Relaxed structures from a DFT study of a free-standing (100) film of 8 cation layers cut from tetragonal (P42/nmc) HfO2; indexed on a 3.6 × 3.6 × 5.2 Å cell, with 3 HCl taken up on each face per 37 Å² cell

They can include metastable forms, forms that only their symmetry keeps from distorting, and reference structures, such as a clean host or a free molecule. Many lattices were held, and may come from another functional. Learned potentials proposed many of the starting structures, and made any amorphous part.

A film (6 Cl, 6 H, 16 Hf and 32 O atoms), relaxed in r2SCAN+rVV10:
60
Lattice="5.1571 0 0 0 7.1306 0 0 0 31.4" pbc="T T F"
H 0.257 4.576 7.015
O 4.768 5.355 7.006
H 0.254 6.135 7.016
Cl 1.898 0.081 7.134
Cl 1.881 3.494 7.137
H 4.282 5.352 7.907
Cl 4.175 1.808 8.784
O 3.608 5.347 9.338
O 1.085 5.36 9.441
Hf 2.246 3.669 9.566
Hf 2.253 7.032 9.562
O 1.562 1.78 9.867
Hf 4.848 5.352 10.99
O 3.582 0.093 11.16
O 3.575 3.483 11.172
Hf 0.024 1.786 11.305
O 0.951 3.708 11.311
O 0.967 6.992 11.34
O 1.508 1.801 12.901
O 4.145 5.357 12.942
Hf 2.559 7.123 13.045
O 4.085 1.774 13.071
Hf 2.588 3.572 13.057
O 1.64 5.333 13.278
O 1.054 0.065 14.756
Hf 5.136 1.797 14.838
O 3.635 3.603 14.805
Hf 0.029 5.342 14.754
O 3.652 7.089 14.808
O 1.064 3.508 14.852
O 1.53 5.404 16.547
O 1.54 1.716 16.643
O 4.099 1.823 16.591
Hf 2.566 3.571 16.646
O 4.115 5.308 16.594
Hf 2.615 7.116 16.562
O 0.956 3.578 18.121
O 3.669 0.007 18.328
Hf 0.008 5.339 18.341
Hf 0.037 1.788 18.354
O 3.609 3.555 18.457
O 1.089 7.111 18.498
O 1.63 1.92 20.059
O 1.646 5.203 20.088
Hf 2.573 7.125 20.094
O 4.172 1.688 20.239
O 4.179 5.429 20.227
Hf 2.906 3.56 20.41
O 1.037 0.001 21.533
Hf 0.345 1.879 21.837
Hf 0.352 5.242 21.832
O 1.513 3.552 21.959
O 4.147 3.564 22.061
Cl 3.58 7.107 22.615
H 3.473 3.56 23.493
Cl 0.702 1.701 24.265
Cl 0.716 5.418 24.262
H 2.343 2.779 24.384
O 2.986 3.558 24.394
H 2.342 4.338 24.385

A film (6 Cl, 6 H, 16 Hf and 32 O atoms), relaxed in r2SCAN+rVV10:
60
Lattice="5.1571 0 0 0 7.1306 0 0 0 32.2" pbc="T T F"
Cl 4.631 5.717 7.002
H 0.237 4.715 7.375
Cl 1.774 3.361 7.915
H 0.996 6.878 7.884
H 1.725 1.159 8.005
O 1.751 0.223 8.299
Cl 4.101 1.643 9.511
O 1.008 5.379 10.145
O 3.491 5.352 10.259
Hf 2.202 3.705 10.357
Hf 2.222 7.027 10.404
O 1.502 1.799 10.659
Hf 4.827 5.355 11.765
O 3.589 3.404 11.939
O 3.584 0.144 11.988
Hf 0 1.794 12.108
O 0.969 3.752 12.1
O 0.973 6.967 12.136
O 1.491 1.805 13.674
O 4.135 5.329 13.719
Hf 2.596 3.572 13.845
O 4.071 1.789 13.898
Hf 2.55 7.129 13.853
O 1.643 5.334 14.102
Hf 0.024 5.336 15.549
O 1.054 0.076 15.553
Hf 5.134 1.801 15.647
O 3.634 3.622 15.609
O 3.655 7.069 15.606
O 1.068 3.5 15.651
O 1.522 5.404 17.338
O 4.091 1.822 17.39
Hf 2.561 3.573 17.444
O 4.111 5.309 17.401
Hf 2.612 7.111 17.361
O 1.536 1.714 17.452
O 0.95 3.58 18.921
O 3.663 0.011 19.129
Hf 0.001 5.339 19.145
Hf 0.032 1.788 19.157
O 3.603 3.55 19.259
O 1.083 7.108 19.3
O 1.621 1.92 20.859
O 1.64 5.202 20.891
Hf 2.566 7.125 20.895
O 4.164 1.685 21.043
O 4.172 5.429 21.029
Hf 2.899 3.558 21.211
O 1.031 0 22.335
Hf 0.337 1.878 22.64
Hf 0.346 5.241 22.635
O 1.506 3.549 22.761
O 4.141 3.564 22.862
Cl 3.574 7.104 23.418
H 3.466 3.559 24.298
Cl 0.694 1.7 25.069
Cl 0.712 5.417 25.064
H 2.336 2.777 25.188
O 2.979 3.556 25.198
H 2.334 4.336 25.189

A film (6 Cl, 6 H, 16 Hf and 32 O atoms), relaxed in r2SCAN+rVV10:
60
Lattice="5.1571 0 0 0 7.1306 0 0 0 31.7" pbc="T T F"
H 3.852 6.121 6.977
O 4.563 5.55 7.35
H 0.289 6.031 7.332
Cl 1.933 0.014 7.397
Cl 1.994 3.51 7.48
H 4.261 5.404 8.348
Cl 4.216 1.577 9.115
O 3.612 5.357 9.663
Hf 2.239 3.707 9.847
O 1.077 5.386 9.76
Hf 2.248 7.064 9.909
O 1.58 1.811 10.182
Hf 4.847 5.36 11.321
O 3.543 0.052 11.518
O 3.588 3.465 11.454
Hf 0.023 1.816 11.622
O 0.959 3.723 11.635
O 0.938 7.017 11.658
O 1.502 1.81 13.225
O 4.143 5.314 13.27
Hf 2.536 0.001 13.379
O 4.082 1.784 13.382
Hf 2.594 3.579 13.359
O 1.634 5.337 13.595
O 1.036 0.066 15.079
O 3.618 3.59 15.13
Hf 0.022 5.337 15.079
O 3.64 7.091 15.125
Hf 5.123 1.804 15.159
O 1.052 3.512 15.177
O 4.088 1.817 16.915
O 4.105 5.309 16.913
O 1.52 5.405 16.872
Hf 2.605 7.117 16.884
O 1.528 1.716 16.965
Hf 2.551 3.57 16.965
O 0.94 3.577 18.443
O 3.653 0.004 18.652
Hf 0.022 1.788 18.678
Hf 5.15 5.339 18.665
O 3.593 3.555 18.779
O 1.074 7.111 18.822
O 1.614 1.92 20.383
O 1.629 5.203 20.411
Hf 2.557 7.125 20.418
O 4.155 1.687 20.562
O 4.163 5.428 20.551
Hf 2.891 3.559 20.733
O 1.019 0 21.856
Hf 0.328 1.879 22.161
Hf 0.335 5.241 22.156
O 1.497 3.552 22.283
O 4.131 3.564 22.385
Cl 3.563 7.106 22.939
H 3.454 3.56 23.824
Cl 0.682 1.701 24.59
Cl 0.698 5.417 24.587
H 2.323 2.778 24.712
O 2.966 3.558 24.723
H 2.321 4.337 24.712
